Relaxed structures from a DFT study of these cases:
- the step along [1-11] on the (110) surface of Nb (Im-3m); unreconstructed, one layer high, from the vicinal (6 5 -1) surface with terraces 14.8 Å wide
- the (6 5 -1) surface of Nb (Im-3m); unreconstructed, vicinal to (110)

They can include metastable forms, forms that only their symmetry keeps from distorting, and reference structures, such as a clean host or a free molecule. Many lattices were held, and may come from another functional.

A slab (43 Nb atoms), relaxed in PBEsol:
43
Lattice="2.8458 0 0 0.9486 14.9384 0 0 0 29.5" pbc="T T F"
Nb 0.984 4.253 6.22
Nb 1.937 6.767 6.537
Nb 2.839 9.384 6.947
Nb 0.955 12.04 7.307
Nb 1.836 14.626 7.642
Nb 1.908 2.403 8.02
Nb 2.879 5.069 8.575
Nb 0.975 7.733 8.971
Nb 1.912 10.377 9.346
Nb 2.845 13.022 9.723
Nb 2.816 0.716 10.07
Nb 0.933 3.338 10.589
Nb 1.919 6.012 11.041
Nb 2.874 8.686 11.451
Nb 0.971 11.342 11.84
Nb 1.91 13.978 12.223
Nb 1.887 1.656 12.631
Nb 2.845 4.303 13.085
Nb 0.95 6.983 13.522
Nb 1.918 9.661 13.926
Nb 2.866 12.313 14.339
Nb 0 0 14.75
Nb 0.928 2.626 15.161
Nb 1.876 5.278 15.574
Nb 2.844 7.956 15.978
Nb 0.949 10.636 16.415
Nb 1.908 13.283 16.869
Nb 1.885 0.961 17.277
Nb 2.823 3.596 17.66
Nb 0.921 6.252 18.049
Nb 1.875 8.926 18.459
Nb 2.861 11.601 18.911
Nb 0.978 14.223 19.43
Nb 0.949 1.917 19.777
Nb 1.882 4.562 20.154
Nb 2.819 7.205 20.529
Nb 0.916 9.869 20.925
Nb 1.887 12.535 21.48
Nb 1.958 0.312 21.858
Nb 2.839 2.898 22.193
Nb 0.955 5.554 22.553
Nb 1.858 8.171 22.963
Nb 2.81 10.685 23.28

A slab (3 Nb atoms), relaxed in PBEsol:
3
Lattice="2.8458 0 0 -0.9486 2.683 0 0 0 16.6" pbc="T T F"
Nb 0 0 6.038
Nb 0.949 1.342 8.3
Nb 0 0 10.562

A slab (4 Nb atoms), relaxed in PBEsol:
4
Lattice="2.8458 0 0 -0.9486 2.683 0 0 0 19" pbc="T T F"
Nb 0 0 6.112
Nb 0.949 1.342 8.326
Nb 0 0 10.674
Nb 0.949 1.342 12.888

A slab (5 Nb atoms), relaxed in PBEsol:
5
Lattice="2.8458 0 0 -0.9486 2.683 0 0 0 21.3" pbc="T T F"
Nb 0 0 6.097
Nb 0.949 1.342 8.325
Nb 0 0 10.65
Nb 0.949 1.342 12.975
Nb 0 0 15.203

A slab (6 Nb atoms), relaxed in PBEsol:
6
Lattice="2.8458 0 0 -0.9486 2.683 0 0 0 23.6" pbc="T T F"
Nb 0 0 6.087
Nb 0.949 1.342 8.315
Nb 0 0 10.646
Nb 0.949 1.342 12.954
Nb 0 0 15.285
Nb 0.949 1.342 17.513

A slab (7 Nb atoms), relaxed in PBEsol:
7
Lattice="2.8458 0 0 -0.9486 2.683 0 0 0 25.9" pbc="T T F"
Nb 0 0 6.082
Nb 0.949 1.342 8.306
Nb 0 0 10.642
Nb 0.949 1.342 12.95
Nb 0 0 15.258
Nb 0.949 1.342 17.594
Nb 0 0 19.818

A slab (8 Nb atoms), relaxed in PBEsol:
8
Lattice="2.8458 0 0 -0.9486 2.683 0 0 0 28.3" pbc="T T F"
Nb 0 0 6.116
Nb 0.949 1.342 8.346
Nb 0 0 10.676
Nb 0.949 1.342 12.992
Nb 0 0 15.308
Nb 0.949 1.342 17.624
Nb 0 0 19.954
Nb 0.949 1.342 22.184

A slab (9 Nb atoms), relaxed in PBEsol:
9
Lattice="2.8458 0 0 -0.9486 2.683 0 0 0 30.6" pbc="T T F"
Nb 0 0 6.107
Nb 0.949 1.342 8.333
Nb 0 0 10.669
Nb 0.949 1.342 12.98
Nb 0 0 15.3
Nb 0.949 1.342 17.62
Nb 0 0 19.931
Nb 0.949 1.342 22.267
Nb 0 0 24.493

A slab (10 Nb atoms), relaxed in PBEsol:
10
Lattice="2.8458 0 0 -0.9486 2.683 0 0 0 32.9" pbc="T T F"
Nb 0 0 6.092
Nb 0.949 1.342 8.319
Nb 0 0 10.654
Nb 0.949 1.342 12.97
Nb 0 0 15.287
Nb 0.949 1.342 17.613
Nb 0 0 19.93
Nb 0.949 1.342 22.246
Nb 0 0 24.581
Nb 0.949 1.342 26.808

A slab (11 Nb atoms), relaxed in PBEsol:
11
Lattice="2.8458 0 0 -0.9486 2.683 0 0 0 35.2" pbc="T T F"
Nb 0 0 6.082
Nb 0.949 1.342 8.311
Nb 0 0 10.644
Nb 0.949 1.342 12.958
Nb 0 0 15.279
Nb 0.949 1.342 17.6
Nb 0 0 19.921
Nb 0.949 1.342 22.242
Nb 0 0 24.556
Nb 0.949 1.342 26.889
Nb 0 0 29.118

A slab (31 Nb atoms), relaxed in PBEsol:
31
Lattice="2.8458 0 0 0.9486 14.9384 0 0 0 24.5" pbc="T T F"
Nb 2.891 5.197 6.2
Nb 1.004 7.719 6.525
Nb 1.9 10.343 6.963
Nb 2.843 12.984 7.33
Nb 2.76 0.621 7.652
Nb 0.961 3.353 8.001
Nb 1.936 6.027 8.551
Nb 2.875 8.697 8.965
Nb 0.961 11.334 9.372
Nb 1.884 13.97 9.755
Nb 1.859 1.661 10.062
Nb 2.822 4.291 10.554
Nb 0.972 6.978 11.012
Nb 1.906 9.668 11.466
Nb 2.854 12.323 11.902
Nb 0 0 12.25
Nb 0.94 2.615 12.598
Nb 1.889 5.27 13.034
Nb 2.823 7.96 13.488
Nb 0.972 10.647 13.946
Nb 1.936 13.278 14.438
Nb 1.91 0.968 14.745
Nb 2.833 3.604 15.128
Nb 0.92 6.241 15.535
Nb 1.858 8.911 15.949
Nb 2.834 11.586 16.499
Nb 1.034 14.317 16.848
Nb 0.952 1.955 17.17
Nb 1.895 4.595 17.537
Nb 2.79 7.219 17.975
Nb 0.903 9.742 18.3
